Relaxed structures from a DFT study of CH2OH adsorbed on Al/Co-terminated CoAl(110)

They can include metastable forms and reference structures, such as a clean host or a free molecule. Learned potentials proposed many of the starting structures, and made any amorphous part.

A slab (Al32CCo32H3O), relaxed in rev-vdW-DF2 with the first 32 atoms held:
69
Lattice="9.8332 0 0 -3.2777 9.2708 0 0 0 22.5" pbc="T T F"
Al 0 0 6
Co 2.458 0 6
Al 4.917 0 6
Co 7.375 0 6
Co -0.819 2.318 6
Al 1.639 2.318 6
Co 4.097 2.318 6
Al 6.555 2.318 6
Al -1.639 4.635 6
Co 0.819 4.635 6
Al 3.278 4.635 6
Co 5.736 4.635 6
Co -2.458 6.953 6
Al 0 6.953 6
Co 2.458 6.953 6
Al 4.917 6.953 6
Co 0.819 1.159 8.007
Al 3.278 1.159 8.007
Co 5.736 1.159 8.007
Al 8.194 1.159 8.007
Al 0 3.477 8.007
Co 2.458 3.477 8.007
Al 4.917 3.477 8.007
Co 7.375 3.477 8.007
Co -0.819 5.794 8.007
Al 1.639 5.794 8.007
Co 4.097 5.794 8.007
Al 6.555 5.794 8.007
Al -1.639 8.112 8.007
Co 0.819 8.112 8.007
Al 3.278 8.112 8.007
Co 5.736 8.112 8.007
Al 4.915 0.006 9.987
Co -0.812 2.313 10.001
Co 4.084 2.323 9.996
Al 6.54 2.328 10.019
Co 0.825 4.625 9.995
Al 3.277 4.64 10.013
Co 5.73 4.646 9.998
Al 8.19 4.634 9.987
Al 0.013 6.944 10.024
Co -2.452 6.966 10.016
Co 2.469 6.954 9.997
Al 4.923 6.963 10.044
Co -0.837 9.262 10.03
Co 4.095 9.266 9.986
Al 6.551 9.269 10.015
Al 1.633 2.309 10.051
Co 5.683 1.133 11.929
Co 7.386 3.534 11.931
Co -0.839 5.721 11.915
Co 0.887 8.155 11.912
Co 0.727 1.086 12.043
Al 8.078 1.23 12.048
Co 2.472 3.509 11.951
Co 4.08 5.785 11.956
Co 5.804 8.255 12.045
Al 3.243 1.177 12.114
Al 0.012 3.451 12.134
Al 4.936 3.469 12.135
Al 1.612 5.817 12.131
Al 6.528 5.833 12.115
Al 3.326 8.115 12.145
Al -1.507 8.013 12.205
C -3.137 9.093 13.621
H 0.578 0.921 13.734
O -1.921 8.305 14.131
H -2.249 7.47 14.53
H 5.973 9.103 14.451

A slab (Al32CCo32H3O), relaxed in rev-vdW-DF2 with the first 32 atoms held:
69
Lattice="9.8332 0 0 -3.2777 9.2708 0 0 0 22.5" pbc="T T F"
Al 0 0 6
Co 2.458 0 6
Al 4.917 0 6
Co 7.375 0 6
Co -0.819 2.318 6
Al 1.639 2.318 6
Co 4.097 2.318 6
Al 6.555 2.318 6
Al -1.639 4.635 6
Co 0.819 4.635 6
Al 3.278 4.635 6
Co 5.736 4.635 6
Co -2.458 6.953 6
Al 0 6.953 6
Co 2.458 6.953 6
Al 4.917 6.953 6
Co 0.819 1.159 8.007
Al 3.278 1.159 8.007
Co 5.736 1.159 8.007
Al 8.194 1.159 8.007
Al 0 3.477 8.007
Co 2.458 3.477 8.007
Al 4.917 3.477 8.007
Co 7.375 3.477 8.007
Co -0.819 5.794 8.007
Al 1.639 5.794 8.007
Co 4.097 5.794 8.007
Al 6.555 5.794 8.007
Al -1.639 8.112 8.007
Co 0.819 8.112 8.007
Al 3.278 8.112 8.007
Co 5.736 8.112 8.007
Co 2.46 -0.001 9.995
Al 4.918 0.007 10.011
Co -0.819 2.327 10.019
Al 1.637 2.316 10.015
Co 4.096 2.318 9.991
Al 6.55 2.309 10.006
Al -1.636 4.638 10.049
Co 0.804 4.629 10.018
Al 3.279 4.638 10.003
Co 5.733 4.634 9.992
Co -2.439 6.943 10.003
Al 0.001 6.954 10.035
Co 2.46 6.961 9.989
Al 4.919 6.952 10.017
Co 4.098 9.268 9.996
Al 6.554 9.269 10.011
Co 0.807 1.157 11.929
Co 5.728 1.161 11.941
Co 7.329 3.444 11.917
Co 2.455 3.494 11.911
Co 4.086 5.793 11.941
Co 5.739 8.111 11.934
Co 0.834 8.152 11.934
Al 8.186 1.143 12.136
Al 3.265 1.182 12.138
Al 4.893 3.473 12.143
Co -0.832 5.822 12.064
Al 1.645 5.811 12.056
Al 6.536 5.792 12.098
Al -1.642 8.127 12.125
Al 3.285 8.118 12.143
Al -0.002 3.467 12.266
C -0.453 5.427 13.977
O -0.152 3.944 14.157
H 0.369 5.967 14.472
H -1.369 5.598 14.56
H 0.629 3.805 14.73

A slab (Al32CCo32H3O), relaxed in rev-vdW-DF2 with the first 32 atoms held:
69
Lattice="9.8332 0 0 -3.2777 9.2708 0 0 0 22.5" pbc="T T F"
Al 0 0 6
Co 2.458 0 6
Al 4.917 0 6
Co 7.375 0 6
Co -0.819 2.318 6
Al 1.639 2.318 6
Co 4.097 2.318 6
Al 6.555 2.318 6
Al -1.639 4.635 6
Co 0.819 4.635 6
Al 3.278 4.635 6
Co 5.736 4.635 6
Co -2.458 6.953 6
Al 0 6.953 6
Co 2.458 6.953 6
Al 4.917 6.953 6
Co 0.819 1.159 8.007
Al 3.278 1.159 8.007
Co 5.736 1.159 8.007
Al 8.194 1.159 8.007
Al 0 3.477 8.007
Co 2.458 3.477 8.007
Al 4.917 3.477 8.007
Co 7.375 3.477 8.007
Co -0.819 5.794 8.007
Al 1.639 5.794 8.007
Co 4.097 5.794 8.007
Al 6.555 5.794 8.007
Al -1.639 8.112 8.007
Co 0.819 8.112 8.007
Al 3.278 8.112 8.007
Co 5.736 8.112 8.007
Al 0.001 0.003 10.004
Al 4.919 0.003 10.049
Co -0.818 2.325 9.99
Al 1.641 2.317 10.017
Co 4.116 2.308 10.003
Al 6.556 2.319 10.035
Al -1.637 4.642 10.011
Co 0.821 4.632 9.996
Al 3.276 4.634 10.011
Co 5.738 4.635 9.995
Al -0.005 6.945 10.006
Co 2.459 6.962 10.019
Al 4.915 6.951 10.015
Co 7.374 6.953 9.991
Co -0.823 9.269 9.992
Co 4.081 9.265 10.018
Co 0.808 1.158 11.941
Co 2.461 3.476 11.934
Co 7.389 3.516 11.934
Co -0.828 5.796 11.941
Co 4.085 5.793 11.93
Co 0.774 8.079 11.917
Co 5.732 8.13 11.911
Al 3.257 1.157 12.097
Co 5.722 1.188 12.063
Al 8.199 1.176 12.057
Al 0.007 3.482 12.143
Al 4.913 3.493 12.125
Al 1.631 5.779 12.136
Al 6.543 5.817 12.138
Al -1.662 8.109 12.143
Al 3.276 8.104 12.268
C 6.094 0.796 13.978
O 3.118 8.586 14.159
H 6.913 1.337 14.475
H 5.177 0.968 14.558
H 3.89 8.446 14.742

A slab (Al32CCo32H3O), relaxed in rev-vdW-DF2 with the first 32 atoms held:
69
Lattice="9.8332 0 0 -3.2777 9.2708 0 0 0 22.5" pbc="T T F"
Al 0 0 6
Co 2.458 0 6
Al 4.917 0 6
Co 7.375 0 6
Co -0.819 2.318 6
Al 1.639 2.318 6
Co 4.097 2.318 6
Al 6.555 2.318 6
Al -1.639 4.635 6
Co 0.819 4.635 6
Al 3.278 4.635 6
Co 5.736 4.635 6
Co -2.458 6.953 6
Al 0 6.953 6
Co 2.458 6.953 6
Al 4.917 6.953 6
Co 0.819 1.159 8.007
Al 3.278 1.159 8.007
Co 5.736 1.159 8.007
Al 8.194 1.159 8.007
Al 0 3.477 8.007
Co 2.458 3.477 8.007
Al 4.917 3.477 8.007
Co 7.375 3.477 8.007
Co -0.819 5.794 8.007
Al 1.639 5.794 8.007
Co 4.097 5.794 8.007
Al 6.555 5.794 8.007
Al -1.639 8.112 8.007
Co 0.819 8.112 8.007
Al 3.278 8.112 8.007
Co 5.736 8.112 8.007
Co 2.444 0.012 10
Al 4.915 -0.001 10.005
Al 9.831 -0.001 10.037
Co -0.805 2.309 10.006
Co 4.092 2.32 9.994
Al 6.547 2.323 10.02
Al -1.638 4.635 10.001
Co 0.826 4.631 9.993
Al 3.28 4.638 10.012
Co 5.735 4.641 9.997
Al 0.009 6.947 10.017
Co 2.463 6.954 9.999
Co 7.364 6.954 9.988
Co 4.106 9.258 9.995
Al 1.639 2.319 10.052
Al 4.919 6.956 10.053
Co 5.704 1.136 11.934
Co 7.392 3.514 11.934
Co -0.835 5.76 11.928
Co 0.837 8.136 11.938
Co 2.484 3.514 11.951
Co 4.078 5.77 11.956
Al -1.579 8.043 12.034
Co 0.784 1.112 12.055
Al 3.268 1.174 12.108
Al 8.104 1.205 12.055
Al 0.017 3.482 12.113
Al 4.941 3.466 12.139
Al 1.618 5.813 12.143
Al 6.537 5.818 12.128
Al 3.296 8.103 12.13
Co 5.796 8.205 12.091
O 0.362 0.723 14.018
C 6.307 8.624 13.974
H 7.022 7.944 14.469
H 1.111 0.752 14.642
H 5.403 8.672 14.601

A slab (Al32CCo32H3O), relaxed in rev-vdW-DF2 with the first 32 atoms held:
69
Lattice="9.8332 0 0 -3.2777 9.2708 0 0 0 22.5" pbc="T T F"
Al 0 0 6
Co 2.458 0 6
Al 4.917 0 6
Co 7.375 0 6
Co -0.819 2.318 6
Al 1.639 2.318 6
Co 4.097 2.318 6
Al 6.555 2.318 6
Al -1.639 4.635 6
Co 0.819 4.635 6
Al 3.278 4.635 6
Co 5.736 4.635 6
Co -2.458 6.953 6
Al 0 6.953 6
Co 2.458 6.953 6
Al 4.917 6.953 6
Co 0.819 1.159 8.007
Al 3.278 1.159 8.007
Co 5.736 1.159 8.007
Al 8.194 1.159 8.007
Al 0 3.477 8.007
Co 2.458 3.477 8.007
Al 4.917 3.477 8.007
Co 7.375 3.477 8.007
Co -0.819 5.794 8.007
Al 1.639 5.794 8.007
Co 4.097 5.794 8.007
Al 6.555 5.794 8.007
Al -1.639 8.112 8.007
Co 0.819 8.112 8.007
Al 3.278 8.112 8.007
Co 5.736 8.112 8.007
Co 7.362 0.002 9.995
Al 9.819 0.009 10.024
Co -0.823 2.329 9.997
Al 1.645 2.32 9.986
Co 4.106 2.308 9.996
Al 6.56 2.319 10.013
Al -1.632 4.646 10.045
Co 0.815 4.633 9.987
Al 3.292 4.625 10.019
Co 5.748 4.633 9.998
Al -0.001 6.949 10.015
Al 4.916 6.949 9.987
Co -2.449 6.964 10.016
Co 2.45 6.959 10.001
Co -0.823 9.252 10.03
Al 1.632 9.264 10.05
Co 0.836 1.24 11.911
Co 2.449 3.419 11.929
Co 4.147 5.825 11.931
Co 5.672 8.069 11.914
Co 5.761 1.184 11.95
Co 7.37 3.458 11.956
Al 1.743 5.71 12.048
Co -0.709 5.909 12.046
Co 0.78 8.003 12.044
Al 3.305 1.134 12.113
Al 8.224 1.141 12.131
Al -0.015 3.525 12.145
Al 4.901 3.494 12.135
Al 6.601 5.782 12.114
Al 3.248 8.116 12.133
Al -1.778 8.206 12.204
C -0.215 7.032 13.62
H 0.676 7.812 13.731
O -1.365 7.917 14.131
H 0.037 6.357 14.453
H -2.044 7.331 14.529
